Relaxed crystal structures

LiFePd2 (Fm-3m), relaxed in PBE:
{"group": "Fm-3m", "cell": {"a": 6.038}, "sites": [["Li", "4a", 0, 0, 0], ["Fe", "4b", 0.5, 0.5, 0.5], ["Pd", "8c", 0.25, 0.25, 0.25]]}

LiFePd6 (Fm-3m), relaxed in PBE:
{"group": "Fm-3m", "cell": {"a": 7.763}, "sites": [["Fe", "4a", 0, 0, 0], ["Li", "4b", 0.5, 0.5, 0.5], ["Pd", "24d", 0, 0.25, 0.25]]}

Fe6SiP (P4/mmm), relaxed in PBE:
{"group": "P4/mmm", "cell": {"a": 3.935, "c": 5.577}, "sites": [["Si", "1a", 0, 0, 0], ["P", "1d", 0.5, 0.5, 0.5], ["Fe", "1b", 0, 0, 0.5], ["Fe", "1c", 0.5, 0.5, 0], ["Fe", "4i", 0, 0.5, 0.2553]]}
